Relaxed structures from a DFT study of C at the Σ19 (116)[1-10] symmetric tilt grain boundary in bcc Mo

They can include metastable forms and reference structures, such as a clean host or a free molecule. Learned potentials proposed many of the starting structures, and made any amorphous part.

A periodic cell (CMo108), relaxed in r2SCAN with the first 14 atoms held:
109
Lattice="4.4559 6.867 0 -4.4559 6.867 0 0 0 28.1963" pbc="T T T"
Mo 1.114 2.808 0.49
Mo -1.114 4.983 0.503
Mo 1.114 9.675 0.49
Mo -1.114 11.85 0.503
Mo -3.342 7.111 1.03
Mo 1.114 7.111 1.03
Mo -1.114 2.448 1.872
Mo -1.114 9.315 1.872
Mo -1.114 6.894 26.593
Mo 3.342 6.894 26.593
Mo 1.114 4.845 27.133
Mo 1.114 11.712 27.133
Mo -1.114 2.544 27.307
Mo -1.114 9.411 27.307
Mo 1.115 4.705 2.197
Mo 1.116 11.573 2.197
Mo -1.113 6.813 2.63
Mo 3.343 6.813 2.629
Mo 1.115 2.092 3.318
Mo 1.115 8.959 3.317
Mo -1.112 4.312 3.724
Mo -1.112 11.179 3.724
Mo -3.34 6.465 4.222
Mo 1.117 6.465 4.222
Mo -1.111 1.758 4.793
Mo -1.111 8.625 4.792
Mo 1.118 3.944 5.272
Mo 1.118 10.811 5.272
Mo -1.109 6.117 5.75
Mo 3.346 6.118 5.751
Mo -3.337 8.271 6.309
Mo 1.119 8.272 6.308
Mo -1.108 3.587 6.791
Mo -1.109 10.454 6.793
Mo -3.336 5.756 7.302
Mo 1.118 5.757 7.303
Mo -1.108 7.92 7.823
Mo 3.348 7.918 7.826
Mo 1.12 3.224 8.338
Mo 1.121 10.089 8.332
Mo -1.108 5.406 8.819
Mo 3.35 5.403 8.824
Mo -3.337 7.561 9.377
Mo 1.125 7.56 9.377
Mo -1.106 2.872 9.856
Mo -1.105 9.734 9.854
Mo 1.125 5.055 10.336
Mo 1.118 11.922 10.334
Mo -1.106 7.216 10.898
Mo 3.351 7.216 10.92
Mo 1.122 2.497 11.409
Mo 1.123 9.372 11.388
Mo -1.108 4.722 11.812
Mo -1.102 11.584 11.826
Mo -3.349 6.877 12.506
Mo 1.137 6.869 12.501
Mo -1.102 2.108 12.934
Mo -1.098 8.969 12.915
Mo 1.127 4.36 13.242
Mo 1.118 11.233 13.259
Mo -1.124 6.568 14.072
Mo 3.375 6.556 14.176
Mo -1.162 4.028 14.629
Mo 1.168 8.732 14.563
Mo 1.091 1.929 14.671
Mo -1.102 10.831 14.653
Mo 0.925 4.699 15.904
Mo 1.099 11.233 16.047
Mo -0.987 8.409 16.089
Mo -1.128 2.073 16.234
C -2.215 10.027 16.192
Mo -3.36 6.865 16.769
Mo 1.194 7.003 16.856
Mo -1.154 4.791 17.432
Mo -1.145 11.56 17.403
Mo 1.122 2.527 17.797
Mo 1.115 9.405 17.886
Mo 3.369 7.235 18.346
Mo -1.141 7.225 18.455
Mo 1.099 5.092 18.923
Mo 1.099 11.95 18.95
Mo -1.127 2.908 19.376
Mo -1.111 9.758 19.391
Mo -3.356 7.596 19.906
Mo 1.122 7.6 19.921
Mo -1.115 5.437 20.442
Mo 3.341 5.432 20.411
Mo 1.109 3.274 20.92
Mo 1.113 10.149 20.942
Mo -1.118 7.969 21.434
Mo 3.34 7.965 21.404
Mo -3.347 5.819 21.983
Mo 1.109 5.821 21.973
Mo -1.121 10.51 22.447
Mo -1.114 3.642 22.453
Mo -3.346 8.342 22.956
Mo 1.111 8.345 22.962
Mo -1.115 6.179 23.488
Mo 3.338 6.178 23.481
Mo 1.111 4.019 24.004
Mo 1.111 10.888 24.008
Mo -1.116 1.817 24.432
Mo -1.117 8.686 24.437
Mo -3.344 6.55 25.058
Mo 1.112 6.547 25.054
Mo -1.115 4.411 25.525
Mo -1.116 11.281 25.523
Mo 1.112 2.175 25.937
Mo 1.114 9.04 25.94

A periodic cell (CMo107), relaxed in r2SCAN with the first 14 atoms held:
108
Lattice="4.4559 6.867 0 -4.4559 6.867 0 0 0 28.1963" pbc="T T T"
Mo 1.114 2.808 0.49
Mo -1.114 4.983 0.503
Mo 1.114 9.675 0.49
Mo -1.114 11.85 0.503
Mo -3.342 7.111 1.03
Mo 1.114 7.111 1.03
Mo -1.114 2.448 1.872
Mo -1.114 9.315 1.872
Mo -1.114 6.894 26.593
Mo 3.342 6.894 26.593
Mo 1.114 4.845 27.133
Mo 1.114 11.712 27.133
Mo -1.114 2.544 27.307
Mo -1.114 9.411 27.307
Mo 1.114 4.711 2.217
Mo 1.114 11.577 2.217
Mo -1.114 6.822 2.659
Mo 3.341 6.822 2.659
Mo 1.113 2.108 3.344
Mo 1.113 8.977 3.344
Mo -1.116 4.323 3.757
Mo -1.116 11.19 3.757
Mo -3.344 6.481 4.256
Mo 1.112 6.482 4.258
Mo -1.116 1.78 4.833
Mo -1.116 8.647 4.833
Mo 1.112 3.967 5.318
Mo 1.112 10.835 5.317
Mo -1.115 6.142 5.803
Mo 3.34 6.141 5.802
Mo -3.344 8.303 6.361
Mo 1.112 8.304 6.362
Mo -1.116 3.62 6.853
Mo -1.117 10.487 6.852
Mo -3.345 5.794 7.368
Mo 1.112 5.79 7.368
Mo -1.113 7.959 7.895
Mo 3.335 7.959 7.895
Mo 1.111 3.265 8.404
Mo 1.111 10.14 8.405
Mo -1.116 5.445 8.911
Mo 3.339 5.446 8.911
Mo -3.344 7.605 9.448
Mo 1.111 7.612 9.456
Mo -1.119 2.921 9.942
Mo -1.115 9.789 9.941
Mo 1.111 5.104 10.444
Mo 1.111 11.968 10.446
Mo -1.118 7.267 11.003
Mo 3.34 7.266 11.002
Mo 1.111 2.547 11.478
Mo 1.111 9.444 11.483
Mo -1.104 4.774 11.972
Mo -1.131 11.641 11.972
Mo -3.345 6.922 12.564
Mo 1.11 6.948 12.612
Mo -1.107 2.205 13.024
Mo -1.128 9.073 13.023
Mo 1.111 4.418 13.399
Mo 1.111 11.283 13.421
Mo -1.115 6.578 14.216
Mo 3.337 6.58 14.213
Mo 1.111 1.795 14.592
Mo 1.11 8.851 14.582
Mo -0.838 4.014 14.944
Mo -1.393 10.882 14.941
Mo 1.109 6.374 15.881
Mo 1.11 11.17 16.029
Mo -0.996 8.702 16.191
Mo 3.214 8.698 16.19
C 1.107 4.495 16.651
Mo -3.348 6.83 16.686
Mo -1.068 4.765 17.389
Mo -1.173 11.632 17.388
Mo 1.108 2.602 17.551
Mo 1.108 9.277 17.799
Mo -1.135 7.229 18.313
Mo 3.351 7.226 18.314
Mo 1.108 5.129 18.875
Mo 1.109 11.938 18.888
Mo -1.109 2.874 19.299
Mo -1.131 9.743 19.298
Mo -3.347 7.597 19.815
Mo 1.108 7.597 19.869
Mo -1.122 5.431 20.368
Mo 3.341 5.431 20.369
Mo 1.109 3.266 20.832
Mo 1.11 10.143 20.873
Mo -1.123 7.964 21.366
Mo 3.341 7.964 21.367
Mo -3.346 5.814 21.923
Mo 1.11 5.808 21.921
Mo -1.118 3.642 22.402
Mo -1.117 10.509 22.403
Mo -3.345 8.336 22.905
Mo 1.111 8.337 22.911
Mo -1.117 6.176 23.449
Mo 3.339 6.176 23.45
Mo 1.111 4.012 23.96
Mo 1.112 10.88 23.969
Mo -1.114 1.817 24.406
Mo -1.12 8.684 24.406
Mo -3.343 6.546 25.024
Mo 1.112 6.547 25.023
Mo -1.114 4.411 25.502
Mo -1.117 11.278 25.502
Mo 1.114 2.172 25.915
Mo 1.113 9.041 25.916

A periodic cell (Mo108), relaxed in r2SCAN with the first 14 atoms held:
108
Lattice="4.4559 6.867 0 -4.4559 6.867 0 0 0 28.1963" pbc="T T T"
Mo 1.114 2.808 0.49
Mo -1.114 4.983 0.503
Mo 1.114 9.675 0.49
Mo -1.114 11.85 0.503
Mo -3.342 7.111 1.03
Mo 1.114 7.111 1.03
Mo -1.114 2.448 1.872
Mo -1.114 9.315 1.872
Mo -1.114 6.894 26.593
Mo 3.342 6.894 26.593
Mo 1.114 4.845 27.133
Mo 1.114 11.712 27.133
Mo -1.114 2.544 27.307
Mo -1.114 9.411 27.307
Mo 1.114 4.706 2.203
Mo 1.114 11.573 2.203
Mo -1.115 6.815 2.636
Mo 3.341 6.815 2.636
Mo 1.114 2.095 3.325
Mo 1.114 8.962 3.325
Mo -1.115 4.314 3.732
Mo -1.115 11.181 3.732
Mo -3.343 6.468 4.232
Mo 1.113 6.468 4.232
Mo -1.114 1.762 4.803
Mo -1.114 8.629 4.803
Mo 1.114 3.948 5.285
Mo 1.114 10.815 5.285
Mo -1.114 6.122 5.764
Mo 3.342 6.122 5.764
Mo -3.341 8.277 6.324
Mo 1.114 8.277 6.324
Mo -1.114 3.593 6.807
Mo -1.114 10.46 6.807
Mo -3.342 5.763 7.321
Mo 1.114 5.763 7.321
Mo -1.113 7.926 7.843
Mo 3.343 7.926 7.843
Mo 1.115 3.23 8.356
Mo 1.115 10.097 8.356
Mo -1.113 5.413 8.84
Mo 3.342 5.413 8.84
Mo -3.341 7.569 9.401
Mo 1.115 7.569 9.401
Mo -1.113 2.875 9.878
Mo -1.113 9.742 9.878
Mo 1.115 5.062 10.358
Mo 1.115 11.929 10.358
Mo -1.112 7.223 10.935
Mo 3.344 7.223 10.935
Mo 1.116 2.508 11.431
Mo 1.116 9.375 11.431
Mo -1.113 4.728 11.836
Mo -1.113 11.595 11.836
Mo -3.34 6.878 12.533
Mo 1.116 6.878 12.533
Mo -1.113 2.12 12.961
Mo -1.114 8.987 12.961
Mo 1.115 4.371 13.286
Mo 1.115 11.238 13.286
Mo -1.113 6.592 14.147
Mo 3.342 6.592 14.147
Mo 1.114 1.868 14.674
Mo -1.114 4.029 14.664
Mo 1.114 8.735 14.673
Mo -1.113 10.897 14.664
Mo 1.114 4.381 16.038
Mo 1.114 11.248 16.039
Mo -1.114 2.054 16.238
Mo -1.114 8.921 16.238
Mo -3.342 6.893 16.775
Mo 1.113 6.893 16.775
Mo -1.115 4.751 17.411
Mo -1.114 11.618 17.411
Mo 1.113 2.514 17.842
Mo 1.113 9.381 17.842
Mo -1.115 7.238 18.319
Mo 3.342 7.238 18.319
Mo 1.114 5.1 18.929
Mo 1.114 11.967 18.93
Mo -1.114 2.901 19.359
Mo -1.114 9.768 19.359
Mo -3.342 7.608 19.888
Mo 1.114 7.608 19.887
Mo -1.114 5.441 20.406
Mo 3.342 5.441 20.406
Mo 1.113 3.28 20.92
Mo 1.113 10.147 20.92
Mo -1.114 7.966 21.392
Mo 3.341 7.966 21.392
Mo -3.342 5.823 21.967
Mo 1.114 5.823 21.967
Mo -1.114 3.643 22.437
Mo -1.114 10.509 22.437
Mo -3.342 8.346 22.949
Mo 1.114 8.346 22.949
Mo -1.114 6.181 23.473
Mo 3.342 6.181 23.473
Mo 1.114 4.022 23.998
Mo 1.114 10.889 23.998
Mo -1.114 1.819 24.423
Mo -1.114 8.686 24.423
Mo -3.342 6.549 25.048
Mo 1.114 6.549 25.048
Mo -1.114 4.412 25.516
Mo -1.114 11.279 25.516
Mo 1.114 2.174 25.934
Mo 1.114 9.041 25.934

A periodic cell (CMo108), relaxed in r2SCAN with the first 14 atoms held:
109
Lattice="4.4559 6.867 0 -4.4559 6.867 0 0 0 28.1963" pbc="T T T"
Mo 1.114 2.808 0.49
Mo -1.114 4.983 0.503
Mo 1.114 9.675 0.49
Mo -1.114 11.85 0.503
Mo -3.342 7.111 1.03
Mo 1.114 7.111 1.03
Mo -1.114 2.448 1.872
Mo -1.114 9.315 1.872
Mo -1.114 6.894 26.593
Mo 3.342 6.894 26.593
Mo 1.114 4.845 27.133
Mo 1.114 11.712 27.133
Mo -1.114 2.544 27.307
Mo -1.114 9.411 27.307
Mo 1.115 4.702 2.201
Mo 1.115 11.569 2.201
Mo -1.114 6.809 2.635
Mo 3.342 6.807 2.637
Mo 1.116 2.084 3.32
Mo 1.113 8.952 3.32
Mo -1.113 4.302 3.734
Mo -1.114 11.167 3.734
Mo -3.342 6.455 4.225
Mo 1.115 6.455 4.225
Mo -1.113 1.746 4.795
Mo -1.112 8.611 4.802
Mo 1.116 3.93 5.279
Mo 1.115 10.796 5.279
Mo -1.113 6.102 5.761
Mo 3.344 6.1 5.76
Mo -3.339 8.256 6.316
Mo 1.113 8.256 6.316
Mo -1.112 3.568 6.807
Mo -1.113 10.432 6.811
Mo -3.339 5.735 7.31
Mo 1.114 5.735 7.31
Mo -1.112 7.895 7.847
Mo 3.344 7.897 7.819
Mo 1.118 3.199 8.348
Mo 1.114 10.066 8.348
Mo -1.112 5.378 8.84
Mo 3.344 5.364 8.84
Mo -3.323 7.54 9.374
Mo 1.1 7.54 9.374
Mo -1.111 2.857 9.879
Mo -1.111 9.701 9.907
Mo 1.119 5.04 10.34
Mo 1.113 11.907 10.34
Mo 3.345 7.222 10.787
Mo -1.111 7.176 10.934
Mo 1.12 2.442 11.418
Mo 1.113 9.309 11.418
Mo -1.112 4.716 11.842
Mo -1.112 11.59 11.891
Mo -3.428 6.814 12.586
Mo 1.204 6.814 12.586
C 3.344 6.734 12.884
Mo -1.113 2.033 12.994
Mo -1.112 8.825 13.037
Mo 1.095 4.256 13.234
Mo 1.137 11.124 13.234
Mo -1.111 4.062 14.614
Mo -1.112 10.836 14.607
Mo 1.125 1.881 14.667
Mo 1.109 8.749 14.667
Mo 3.343 6.565 15
Mo -1.113 6.614 15.124
Mo 1.126 4.426 15.983
Mo 1.106 11.293 15.982
Mo -1.112 2.151 16.29
Mo -1.111 9.011 16.321
Mo -3.337 6.922 16.751
Mo 1.113 6.922 16.751
Mo -1.112 4.781 17.425
Mo -1.112 11.631 17.428
Mo 1.11 2.559 17.848
Mo 1.122 9.426 17.848
Mo -1.112 7.273 18.34
Mo 3.344 7.269 18.324
Mo 1.116 5.116 18.914
Mo 1.116 11.984 18.914
Mo -1.112 2.929 19.378
Mo -1.112 9.794 19.385
Mo -3.343 7.626 19.875
Mo 1.12 7.626 19.875
Mo -1.112 5.472 20.414
Mo 3.344 5.467 20.415
Mo 1.114 3.301 20.923
Mo 1.117 10.167 20.923
Mo -1.113 7.991 21.412
Mo 3.343 7.991 21.407
Mo -3.342 5.841 21.964
Mo 1.116 5.841 21.964
Mo -1.113 3.665 22.448
Mo -1.113 10.533 22.449
Mo -3.341 8.361 22.946
Mo 1.115 8.361 22.946
Mo -1.112 6.195 23.476
Mo 3.343 6.196 23.476
Mo 1.115 4.035 23.999
Mo 1.115 10.902 23.999
Mo -1.113 1.83 24.43
Mo -1.114 8.696 24.431
Mo -3.342 6.557 25.048
Mo 1.115 6.558 25.048
Mo -1.113 4.423 25.523
Mo -1.113 11.29 25.523
Mo 1.114 2.18 25.932
Mo 1.114 9.047 25.932

A slab (CMo108), relaxed in r2SCAN with the first 14 atoms held:
109
Lattice="4.4559 6.867 0 -4.4559 6.867 0 0 0 39.98" pbc="T T F"
Mo -1.113 6.954 18.646
Mo 3.343 6.954 18.646
Mo 1.115 4.88 19.193
Mo 1.115 11.747 19.193
Mo -1.113 2.616 19.312
Mo -1.113 9.483 19.312
Mo 1.115 2.745 20.704
Mo -1.113 4.949 20.741
Mo 1.115 9.612 20.704
Mo -1.113 11.816 20.741
Mo -3.341 7.062 21.288
Mo 1.115 7.062 21.288
Mo -1.113 2.389 22.086
Mo -1.113 9.256 22.086
Mo -1.113 4.161 6.5
Mo -1.113 11.028 6.5
Mo 1.115 1.915 6.999
Mo 1.115 8.782 6.999
Mo -1.113 6.506 7.424
Mo 3.343 6.506 7.424
Mo 1.115 4.417 7.795
Mo 1.115 11.284 7.795
Mo -1.113 2.299 8.276
Mo -1.113 9.165 8.276
Mo -3.341 6.986 8.816
Mo 1.115 6.986 8.816
Mo -1.113 4.827 9.397
Mo -1.113 11.694 9.397
Mo 1.115 2.659 9.897
Mo 1.115 9.527 9.897
Mo -1.113 7.347 10.406
Mo 3.343 7.347 10.406
Mo -3.341 5.176 10.884
Mo 1.115 5.176 10.884
Mo -1.113 2.998 11.396
Mo -1.113 9.865 11.396
Mo -3.341 7.697 11.908
Mo 1.115 7.697 11.908
Mo -1.113 5.536 12.44
Mo 3.343 5.537 12.44
Mo 1.115 3.376 12.954
Mo 1.115 10.243 12.954
Mo -1.113 8.065 13.436
Mo 3.343 8.065 13.436
Mo -3.341 5.907 13.975
Mo 1.115 5.907 13.975
Mo -1.113 3.735 14.47
Mo -1.113 10.602 14.47
Mo -3.341 8.423 14.959
Mo 1.115 8.423 14.959
Mo -1.113 6.258 15.511
Mo 3.343 6.258 15.511
Mo 1.115 4.105 16.024
Mo 1.115 10.972 16.024
Mo -1.113 1.894 16.449
Mo -1.113 8.761 16.449
Mo -3.341 6.623 17.087
Mo 1.115 6.623 17.087
Mo -1.113 4.498 17.548
Mo -1.113 11.364 17.548
Mo 1.115 2.256 17.934
Mo 1.115 9.122 17.934
Mo 1.115 4.638 22.431
Mo 1.115 11.505 22.432
Mo -1.114 6.748 22.877
Mo 3.344 6.748 22.877
Mo 1.115 2.022 23.543
Mo 1.115 8.888 23.54
Mo -1.114 4.234 23.962
Mo -1.112 11.101 23.962
Mo -3.341 6.385 24.46
Mo 1.115 6.385 24.463
Mo -1.115 8.545 25.035
Mo 3.345 8.545 25.035
Mo 1.115 3.865 25.503
Mo 1.115 10.73 25.512
Mo -1.112 6.035 26.005
Mo 3.342 6.035 26.005
Mo -3.341 8.195 26.541
Mo 1.115 8.195 26.532
Mo -1.115 3.508 27.034
Mo -1.111 10.375 27.034
Mo -3.341 5.669 27.541
Mo 1.115 5.67 27.55
Mo -1.109 7.821 28.081
Mo 3.34 7.821 28.081
Mo 1.115 3.136 28.559
Mo 1.115 9.996 28.584
Mo -1.114 5.296 29.106
Mo 3.345 5.296 29.106
Mo -3.341 7.444 29.581
Mo 1.115 7.464 29.561
Mo -1.146 2.786 30.09
Mo -1.079 9.653 30.09
Mo 1.115 4.999 30.615
Mo 1.115 11.823 30.603
Mo -1.117 7.107 31.188
Mo 3.347 7.107 31.188
Mo 1.115 2.456 31.517
Mo 1.115 9.273 31.698
Mo -1.135 4.53 32.191
Mo -1.09 11.397 32.191
Mo 1.115 6.708 32.566
Mo -3.341 6.779 32.672
Mo -0.938 2.062 33.076
Mo -1.288 8.929 33.076
Mo 1.115 4.055 33.485
Mo 1.115 11.01 33.484
C 1.115 1.858 33.63

A slab (CMo107), relaxed in r2SCAN with the first 14 atoms held:
108
Lattice="4.4559 6.867 0 -4.4559 6.867 0 0 0 39.98" pbc="T T F"
Mo -1.113 6.954 18.646
Mo 3.343 6.954 18.646
Mo 1.115 4.88 19.193
Mo 1.115 11.747 19.193
Mo -1.113 2.616 19.312
Mo -1.113 9.483 19.312
Mo 1.115 2.745 20.704
Mo -1.113 4.949 20.741
Mo 1.115 9.612 20.704
Mo -1.113 11.816 20.741
Mo -3.341 7.062 21.288
Mo 1.115 7.062 21.288
Mo -1.113 2.389 22.086
Mo -1.113 9.256 22.086
Mo -1.113 4.173 6.502
Mo -1.113 11.04 6.502
Mo 1.115 1.929 7
Mo 1.115 8.796 7
Mo -1.113 6.519 7.425
Mo 3.343 6.519 7.425
Mo 1.115 4.429 7.797
Mo 1.115 11.296 7.797
Mo -1.113 2.311 8.277
Mo -1.113 9.178 8.277
Mo -3.341 6.998 8.816
Mo 1.115 6.998 8.816
Mo -1.113 4.839 9.398
Mo -1.113 11.706 9.398
Mo 1.115 2.671 9.898
Mo 1.115 9.538 9.898
Mo -1.113 7.359 10.407
Mo 3.343 7.359 10.407
Mo -3.341 5.187 10.885
Mo 1.115 5.187 10.885
Mo -1.113 3.008 11.396
Mo -1.113 9.875 11.396
Mo -3.341 7.707 11.908
Mo 1.115 7.707 11.908
Mo -1.113 5.546 12.441
Mo 3.343 5.546 12.441
Mo 1.115 3.385 12.954
Mo 1.115 10.252 12.954
Mo -1.113 8.074 13.437
Mo 3.343 8.074 13.437
Mo -3.341 5.916 13.975
Mo 1.115 5.916 13.975
Mo -1.113 3.743 14.47
Mo -1.113 10.61 14.47
Mo -3.341 8.43 14.959
Mo 1.115 8.43 14.96
Mo -1.113 6.265 15.511
Mo 3.343 6.264 15.511
Mo 1.115 4.111 16.024
Mo 1.115 10.978 16.023
Mo -1.113 1.9 16.449
Mo -1.113 8.767 16.449
Mo -3.341 6.627 17.088
Mo 1.115 6.627 17.088
Mo -1.113 4.501 17.547
Mo -1.113 11.368 17.547
Mo 1.115 2.26 17.933
Mo 1.115 9.126 17.934
Mo 1.115 4.636 22.434
Mo 1.115 11.502 22.432
Mo -1.113 6.747 22.875
Mo 3.343 6.747 22.875
Mo 1.115 2.019 23.545
Mo 1.115 8.887 23.543
Mo -1.113 4.236 23.96
Mo -1.113 11.103 23.96
Mo -3.341 6.385 24.46
Mo 1.115 6.385 24.456
Mo -1.113 8.544 25.032
Mo 3.344 8.543 25.032
Mo 1.115 3.863 25.516
Mo 1.115 10.732 25.512
Mo -1.114 6.036 26.003
Mo 3.344 6.036 26.003
Mo 1.115 8.196 26.541
Mo -3.34 8.19 26.551
Mo -1.115 3.502 27.03
Mo -1.11 10.369 27.03
Mo -3.34 5.663 27.541
Mo 1.115 5.67 27.524
Mo -1.117 7.824 28.079
Mo 3.348 7.824 28.079
Mo 1.115 3.109 28.588
Mo 1.115 9.999 28.59
Mo -1.126 5.305 29.085
Mo 3.357 5.305 29.085
Mo -3.34 7.487 29.604
Mo 1.115 7.493 29.557
Mo -1.106 2.803 30.102
Mo -1.119 9.67 30.102
Mo 1.115 4.971 30.473
Mo 1.116 11.828 30.605
Mo -1.106 7.106 31.173
Mo 3.337 7.106 31.173
Mo 1.116 9.297 31.699
Mo 1.116 2.474 31.784
Mo -1.048 4.501 32.207
Mo -1.176 11.368 32.207
Mo 1.116 6.565 32.505
C 1.116 4.481 32.621
Mo -3.34 6.616 32.582
Mo -1.184 1.948 32.987
Mo -1.041 8.815 32.987
Mo 1.115 11.142 33.482

A slab (CMo108), relaxed in r2SCAN with the first 14 atoms held:
109
Lattice="4.4559 6.867 0 -4.4559 6.867 0 0 0 39.98" pbc="T T F"
Mo -1.113 6.954 18.646
Mo 3.343 6.954 18.646
Mo 1.115 4.88 19.193
Mo 1.115 11.747 19.193
Mo -1.113 2.616 19.312
Mo -1.113 9.483 19.312
Mo 1.115 2.745 20.704
Mo -1.113 4.949 20.741
Mo 1.115 9.612 20.704
Mo -1.113 11.816 20.741
Mo -3.341 7.062 21.288
Mo 1.115 7.062 21.288
Mo -1.113 2.389 22.086
Mo -1.113 9.256 22.086
Mo -1.225 4.085 6.485
Mo -1 10.952 6.486
C 1.115 6.528 6.841
Mo 1.115 1.868 6.978
Mo 1.115 8.625 6.96
Mo -0.985 6.519 7.337
Mo 3.216 6.519 7.337
Mo 1.115 4.455 7.726
Mo 1.115 11.324 7.785
Mo -1.104 2.306 8.27
Mo -1.121 9.173 8.27
Mo -3.341 7.017 8.811
Mo 1.115 7.019 8.991
Mo -1.107 4.849 9.378
Mo -1.119 11.716 9.378
Mo 1.115 2.683 9.896
Mo 1.115 9.546 9.887
Mo -1.13 7.353 10.398
Mo 3.361 7.353 10.398
Mo -3.341 5.184 10.88
Mo 1.115 5.159 10.893
Mo -1.111 3.006 11.391
Mo -1.114 9.873 11.391
Mo -3.341 7.707 11.915
Mo 1.115 7.711 11.943
Mo -1.115 5.541 12.437
Mo 3.345 5.541 12.437
Mo 1.115 10.252 12.947
Mo 1.115 3.384 12.958
Mo -1.115 8.074 13.432
Mo 3.346 8.074 13.432
Mo -3.341 5.914 13.978
Mo 1.115 5.916 13.976
Mo -1.113 3.741 14.47
Mo -1.113 10.608 14.47
Mo -3.341 8.427 14.967
Mo 1.115 8.431 14.97
Mo -1.113 6.263 15.511
Mo 3.343 6.263 15.511
Mo 1.115 4.108 16.027
Mo 1.115 10.977 16.024
Mo -1.113 1.898 16.447
Mo -1.113 8.765 16.447
Mo -3.341 6.625 17.09
Mo 1.115 6.624 17.088
Mo -1.113 4.499 17.547
Mo -1.112 11.366 17.547
Mo 1.115 2.256 17.937
Mo 1.115 9.123 17.937
Mo 1.115 4.636 22.433
Mo 1.115 11.503 22.432
Mo -1.113 6.748 22.875
Mo 3.343 6.748 22.875
Mo 1.115 2.021 23.544
Mo 1.115 8.888 23.544
Mo -1.113 4.237 23.96
Mo -1.113 11.104 23.96
Mo -3.341 6.386 24.46
Mo 1.115 6.386 24.46
Mo -1.113 8.545 25.033
Mo 3.343 8.545 25.033
Mo 1.115 3.863 25.512
Mo 1.115 10.73 25.512
Mo -1.113 6.035 26.003
Mo 3.343 6.035 26.003
Mo -3.341 8.193 26.545
Mo 1.115 8.192 26.545
Mo -1.113 3.505 27.028
Mo -1.113 10.372 27.028
Mo -3.341 5.666 27.538
Mo 1.115 5.666 27.538
Mo -1.113 7.826 28.076
Mo 3.343 7.826 28.076
Mo 1.115 3.127 28.585
Mo 1.115 9.994 28.585
Mo -1.113 5.305 29.096
Mo 3.343 5.305 29.096
Mo -3.341 7.477 29.574
Mo 1.115 7.477 29.574
Mo -1.113 2.789 30.084
Mo -1.113 9.656 30.084
Mo 1.115 4.956 30.583
Mo 1.115 11.823 30.583
Mo -1.113 7.115 31.166
Mo 3.343 7.115 31.166
Mo 1.115 2.428 31.705
Mo 1.115 9.295 31.705
Mo -1.113 4.547 32.184
Mo -1.113 11.414 32.184
Mo -3.341 6.636 32.557
Mo 1.115 6.636 32.557
Mo -1.113 2.052 32.982
Mo -1.113 8.919 32.982
Mo 1.115 4.29 33.48
Mo 1.115 11.158 33.48

A slab (CMo108), relaxed in r2SCAN with the first 14 atoms held:
109
Lattice="4.4559 6.867 0 -4.4559 6.867 0 0 0 39.98" pbc="T T F"
Mo -1.113 6.954 18.646
Mo 3.343 6.954 18.646
Mo 1.115 4.88 19.193
Mo 1.115 11.747 19.193
Mo -1.113 2.616 19.312
Mo -1.113 9.483 19.312
Mo 1.115 2.745 20.704
Mo -1.113 4.949 20.741
Mo 1.115 9.612 20.704
Mo -1.113 11.816 20.741
Mo -3.341 7.062 21.288
Mo 1.115 7.062 21.288
Mo -1.113 2.389 22.086
Mo -1.113 9.256 22.086
Mo -1.112 4.181 6.502
Mo -1.112 11.048 6.502
Mo 1.116 1.937 7
Mo 1.116 8.804 7
Mo -1.112 6.526 7.425
Mo 3.344 6.526 7.425
Mo 1.116 4.436 7.797
Mo 1.116 11.303 7.797
Mo -1.112 2.318 8.276
Mo -1.112 9.185 8.277
Mo -3.34 7.005 8.816
Mo 1.116 7.005 8.816
Mo -1.112 4.845 9.398
Mo -1.112 11.712 9.398
Mo 1.116 2.677 9.898
Mo 1.116 9.544 9.898
Mo -1.112 7.365 10.407
Mo 3.344 7.364 10.407
Mo -3.34 5.192 10.885
Mo 1.116 5.192 10.885
Mo -1.112 3.014 11.396
Mo -1.112 9.881 11.396
Mo -3.34 7.712 11.908
Mo 1.116 7.712 11.908
Mo -1.112 5.551 12.441
Mo 3.344 5.551 12.441
Mo 1.116 3.389 12.954
Mo 1.116 10.256 12.954
Mo -1.112 8.078 13.437
Mo 3.344 8.078 13.437
Mo -3.34 5.919 13.975
Mo 1.116 5.919 13.975
Mo -1.112 3.746 14.47
Mo -1.112 10.613 14.47
Mo -3.34 8.433 14.959
Mo 1.116 8.433 14.959
Mo -1.112 6.267 15.511
Mo 3.343 6.267 15.511
Mo 1.115 4.113 16.024
Mo 1.115 10.98 16.024
Mo -1.113 1.901 16.448
Mo -1.113 8.768 16.448
Mo -3.34 6.629 17.088
Mo 1.115 6.629 17.088
Mo -1.113 4.502 17.548
Mo -1.113 11.369 17.548
Mo 1.115 2.26 17.934
Mo 1.115 9.127 17.934
Mo 1.116 4.636 22.432
Mo 1.116 11.504 22.432
Mo -1.112 6.748 22.876
Mo 3.344 6.749 22.872
Mo 1.117 2.022 23.545
Mo 1.116 8.889 23.545
Mo -1.111 4.236 23.957
Mo -1.111 11.103 23.961
Mo -3.339 6.386 24.462
Mo 1.118 6.386 24.462
Mo -1.11 8.547 25.028
Mo 3.345 8.545 25.035
Mo 1.119 3.862 25.512
Mo 1.117 10.729 25.512
Mo -1.11 6.037 26.002
Mo 3.346 6.037 25.999
Mo -3.338 8.195 26.546
Mo 1.119 8.195 26.546
Mo -1.109 3.504 27.026
Mo -1.109 10.366 27.035
Mo -3.338 5.667 27.549
Mo 1.121 5.667 27.549
Mo -1.108 7.823 28.063
Mo 3.347 7.827 28.082
Mo 1.116 3.124 28.59
Mo 1.123 9.991 28.59
Mo -1.108 5.304 29.09
Mo 3.348 5.306 29.089
Mo -3.339 7.473 29.574
Mo 1.123 7.473 29.574
Mo -1.107 2.796 30.086
Mo -1.107 9.626 30.099
Mo 1.104 4.961 30.612
Mo 1.137 11.828 30.611
Mo -1.107 7.086 31.14
Mo 3.349 7.158 31.159
Mo 1.133 2.426 31.71
Mo 1.109 9.293 31.709
Mo -1.107 11.488 32.092
Mo -1.107 4.553 32.205
Mo -3.327 6.611 32.537
Mo 1.113 6.61 32.538
Mo -1.107 2.251 33.044
Mo -1.106 8.836 33.061
Mo 1.343 4.154 33.572
Mo 0.899 11.021 33.572
C -1.106 10.59 34.063
